Relaxed point defects in CdHgIn4Se8 (F-43m)

Each is one defect in a periodic cell, named by the atoms that it adds and removes. Nearby atoms may have rearranged, and its site needn't be the most stable one. Unless it was free, the lattice is the bulk crystal's, which may come from another functional.

One In vacancy (Cd5Hg5In19Se40, net moment 1 μB), relaxed in r2SCAN+rVV10:
69
Lattice="0 -11.3972 0 11.3972 5.6986 5.6986 -5.6986 -5.6986 11.3972" pbc="T T T"
Cd 0.049 -11.309 0.121
Se 1.298 -7.055 1.319
In 1.427 -4.317 1.446
Se 1.563 -1.57 1.551
Hg 2.935 -8.443 2.834
In 4.461 -4.324 3.91
In -1.091 -10.047 4.07
Se -1.599 -7.355 4.172
Se 1.673 -4.268 4.2
Se 4.215 -1.61 4.167
Se 7.202 1.576 4.22
Se -1.286 -12.773 4.321
In 1.459 -1.541 4.31
Se 1.535 -10.145 4.403
In 7.225 -7.035 4.45
Se 4.432 -6.978 4.48
Se 6.983 -4.324 4.66
Cd 0.011 -5.819 5.624
Cd 5.754 -0.05 5.662
Se -1.311 -10.12 6.881
In -1.39 -12.871 7.043
Se 1.393 -1.414 7.049
Se 6.999 -6.886 7.148
In 9.92 -1.645 7.08
Se 10.08 1.169 7.086
In 1.431 -10.016 7.156
In 4.43 -7.501 7.153
Se 1.65 -7.231 7.194
Se 9.694 -4.298 7.219
Se -1.481 -4.216 7.175
Se 4.168 -10.096 7.317
Se 7.141 -1.52 7.317
Se 5.454 -3.972 7.802
Hg 8.39 2.722 8.335
Hg 3.106 -2.921 8.47
Hg -2.781 -8.649 8.552
Se -1.526 -12.915 9.803
Se 6.774 -4.122 9.751
Se -4.116 -15.568 9.896
In -4.31 -12.836 9.949
Se 1.482 -9.839 9.875
Se 4.138 -7.254 9.872
In 1.406 -7.068 9.923
In -1.356 -4.226 9.922
Se -1.316 -6.981 10.046
In 7.012 -1.349 10.035
Se -4.4 -10.104 10.094
In 4.214 -9.969 10.143
Se 1.39 -4.332 10.063
Se 6.994 1.353 10.154
Se 4.278 -1.24 10.269
Cd 0.1 -11.535 11.342
Cd 5.568 -5.756 11.498
Se -1.508 -9.889 12.714
Se 1.32 -6.98 12.692
Se -1.282 -4.345 12.694
In -1.41 -7.089 12.801
Se 7.036 -1.346 12.772
Se 4.393 -10.028 12.859
Se 7.248 -7.223 12.907
In 1.447 -4.216 12.852
In 7.167 1.409 12.877
Se 4.158 -4.156 13.021
In 4.292 -1.378 12.977
Se 1.537 -12.886 13.058
Hg 2.56 -8.694 14.27
In 4.22 -4.35 15.75
Se 4.233 -1.554 15.698
Se 4.332 -7.087 15.765
